Relaxed surfaces of La2Ti3O9 (C2/m)

Miller indices refer to the conventional cell with roughly a = 16.5 Å, b = 5.5 Å, c = 9.6 Å, beta = 125.0°. A slab's termination, or an adsorbate's site, needn't be the most stable one. Unless it was free, the lattice is the bulk crystal's, which may come from another functional.

A (010) slab (16 La, 72 O and 24 Ti atoms), relaxed in r2SCAN+rVV10 with the first 44 atoms held:
112
Lattice="9.5083 0 0 0.1198 13.4114 0 0 0 26.5272" pbc="T T F"
La 0 0 11.901
O 4.754 0 11.901
Ti 6.375 1.217 11.901
O 8.034 2.068 11.901
La 3.191 2.259 11.901
Ti 9.391 3.323 11.901
O 1.662 4.416 11.901
Ti 3.256 5.608 11.901
La 0.06 6.706 11.901
O 4.814 6.706 11.901
Ti 6.373 7.803 11.901
O 7.966 8.995 11.901
Ti 0.238 10.088 11.901
La 6.437 11.152 11.901
O 1.594 11.344 11.901
Ti 3.253 12.195 11.901
O 2.46 0.111 13.22
O 0.897 2.235 13.208
O 8.731 11.177 13.208
O 7.168 13.301 13.22
O 5.412 2.134 13.27
O 3.917 4.471 13.319
O 8.91 4.572 13.258
O 2.354 6.595 13.307
O 7.275 6.817 13.307
O 0.718 8.84 13.258
O 5.711 8.94 13.319
O 4.216 11.277 13.27
O 0 0 14.626
La 4.754 0 14.626
Ti 1.559 1.097 14.626
O 3.152 2.289 14.626
Ti 4.932 3.382 14.626
La 1.623 4.446 14.626
O 6.288 4.638 14.626
Ti 7.947 5.489 14.626
O 0.06 6.706 14.626
La 4.814 6.706 14.626
Ti 1.681 7.923 14.626
O 3.34 8.773 14.626
La 8.005 8.965 14.626
Ti 4.696 10.029 14.626
O 6.476 11.122 14.626
Ti 8.07 12.314 14.626
La 4.814 6.706 7.329
O 7.122 6.61 7.918
O 2.506 6.801 7.918
O 4.201 4.679 8.037
O 5.427 8.732 8.037
O 4.971 2.006 8.087
O 4.657 11.406 8.087
O 1.905 2.434 8.151
O 7.723 10.977 8.151
O 0 0 8.749
O 6.83 4.124 9
La 1.958 4.682 8.986
O 0.06 6.706 9
La 7.67 8.729 8.986
O 2.798 9.287 9
Ti 5.15 3.432 9.101
Ti 4.478 9.979 9.101
La 4.754 0 9.153
Ti 1.352 1.162 9.181
Ti 8.277 12.25 9.181
Ti 7.891 5.59 9.258
Ti 1.737 7.822 9.258
O 2.588 0.229 10.265
O 7.04 13.182 10.265
O 3.766 4.204 10.506
O 9.091 4.544 10.462
O 0.537 8.868 10.462
O 5.862 9.208 10.506
O 5.376 2.123 10.63
O 2.28 6.68 10.595
O 7.348 6.732 10.595
O 4.252 11.288 10.63
O 0.821 2.063 10.651
O 8.807 11.348 10.651
O 2.534 0.026 15.932
O 3.993 4.643 15.877
O 8.946 4.583 15.897
O 0.682 8.829 15.897
O 5.635 8.769 15.877
O 7.095 13.386 15.932
O 1.048 2.502 16.021
O 8.58 10.91 16.021
O 5.231 2.162 16.065
O 4.397 11.25 16.065
O 2.226 6.477 16.262
O 7.402 6.935 16.262
Ti 6.431 1.116 17.269
Ti 3.463 5.544 17.347
Ti 6.166 7.867 17.347
Ti 3.197 12.296 17.269
Ti 9.172 3.273 17.426
La 0.06 6.706 17.374
Ti 0.456 10.138 17.426
O 4.754 0 17.527
La 2.856 2.023 17.541
O 7.492 2.582 17.527
O 2.136 10.83 17.527
La 6.772 11.388 17.541
O 4.814 6.706 17.779
O 2.909 4.271 18.376
O 9.351 4.7 18.44
O 0.277 8.711 18.44
O 6.719 9.14 18.376
O 0.613 2.026 18.49
O 9.015 11.385 18.49
O 7.2 0.095 18.61
O 2.428 13.316 18.61
La 0 0 19.198

A (31-1) slab (20 La, 90 O and 30 Ti atoms), relaxed in r2SCAN+rVV10 with the first 56 atoms held:
140
Lattice="8.6929 0 0 -3.5574 10.3659 0 0 0 33.1395" pbc="T T F"
O 0.919 1.82 13.484
O -0.113 4.327 13.544
O 6.77 0.935 13.618
O 3.559 2.515 13.557
O 6.063 3.479 13.571
Ti 4.261 4.322 13.615
O 2.552 5.165 13.618
Ti 0.842 6.008 13.62
Ti 5.904 7.856 13.575
O -1.667 9.395 13.617
Ti 2.609 9.491 13.571
O 0.773 10.348 13.618
Ti 2.494 0.839 13.664
Ti -0.801 2.474 13.66
O 5.217 6.002 13.691
O -0.96 6.851 13.664
O 1.544 7.815 13.678
O 4.184 8.51 13.751
La 5.184 1.708 15.546
O 7.62 2.653 15.537
O 4.44 4.295 15.546
La 6.915 5.168 15.532
La 3.406 6.891 15.546
O 6.036 7.658 15.541
O 2.371 9.486 15.545
O 2.749 0.762 15.554
O 0.776 6.123 15.55
La -0.104 8.613 15.559
O 2.627 5.271 17.34
Ti 2.477 0.941 17.431
Ti -0.818 2.576 17.427
O 5.267 5.966 17.413
O -0.921 6.93 17.427
O 1.595 7.779 17.4
O 6.81 0.901 17.535
O 3.599 2.48 17.474
O 6.038 3.433 17.474
Ti 4.202 4.29 17.52
O -0.215 4.387 17.474
Ti 0.907 5.925 17.516
Ti 5.969 7.773 17.471
O 4.26 8.616 17.474
O -1.768 9.454 17.548
Ti 2.55 9.459 17.477
O 0.748 10.302 17.52
O 0.757 1.596 17.607
O 2.608 0.743 19.397
La 5.162 1.698 19.415
O 7.637 2.571 19.401
O 4.457 4.213 19.41
La 6.893 5.159 19.402
O 0.635 6.105 19.393
O -2.544 7.746 19.402
La -0.069 8.62 19.388
O 2.484 9.575 19.406
La 5.114 10.342 19.402
O 2.522 0.47 7.817
O 4.731 4.071 7.829
O 0.398 6.182 7.804
O 7.421 2.563 7.859
O -2.454 8.054 7.863
O 2.633 9.812 7.853
La 6.951 5.036 8.035
La -0.15 8.589 8.045
La 5.203 1.679 8.052
La 5.148 10.258 8.061
Ti 4.212 4.353 9.581
Ti 0.914 5.984 9.569
Ti 2.54 0.841 9.731
O 0.814 1.657 9.664
O 3.556 2.487 9.71
O 2.471 4.996 9.719
O 5.321 5.94 9.672
O 1.528 7.818 9.693
O 4.354 8.763 9.693
O 0.781 10.334 9.707
Ti 7.81 2.513 9.787
O -0.189 4.361 9.753
O -0.954 6.917 9.824
Ti 5.932 7.721 9.808
Ti 2.595 9.371 9.76
O 6.825 0.909 9.862
O -1.693 9.422 9.926
O 6.038 3.429 9.963
O 2.751 0.923 11.684
La 5.182 1.713 11.733
O -0.849 2.707 11.706
La 1.733 3.501 11.731
O 4.232 4.186 11.672
La 6.884 5.153 11.74
O 0.69 5.983 11.67
O -2.564 7.621 11.722
La -0.069 8.584 11.735
O 2.316 9.538 11.687
O 6.876 0.845 21.198
O 0.809 1.679 21.209
O 4.322 8.695 21.152
O -1.734 9.417 21.213
Ti 2.521 0.875 21.3
Ti 7.815 2.544 21.302
Ti 4.197 4.397 21.277
O 5.329 5.927 21.279
Ti 0.919 6.023 21.266
Ti 5.914 7.739 21.347
O 1.495 7.844 21.303
Ti 2.621 9.38 21.345
O 4.33 0.029 21.357
O 6.006 3.356 21.408
O 2.48 5.041 21.375
O -0.936 6.892 21.424
O 3.483 2.542 21.532
O -0.186 4.353 21.459
O 2.445 0.77 23.259
O 7.812 2.477 23.275
O 4.318 4.41 23.272
O 0.879 6.043 23.26
O 6.009 7.75 23.27
O 2.483 9.514 23.258
La 5.166 1.702 23.402
La 1.701 3.451 23.421
La 6.916 5.176 23.407
La -0.103 8.605 23.366
O 3.435 2.567 24.945
O 4.27 0.008 24.989
O 6.038 3.43 25.03
O -0.064 4.296 25.005
O -0.905 6.863 24.98
Ti 2.478 0.756 25.071
Ti 7.812 2.434 25.088
Ti 4.283 4.441 25.074
Ti 0.89 6.101 25.069
Ti 5.846 7.831 25.065
Ti 2.648 9.416 25.054
O 6.807 0.868 25.305
O 0.872 1.795 25.323
O 2.51 5.066 25.285
O 5.264 6.006 25.328
O 1.564 7.836 25.269
O -1.756 9.392 25.308
O 4.243 8.619 25.457
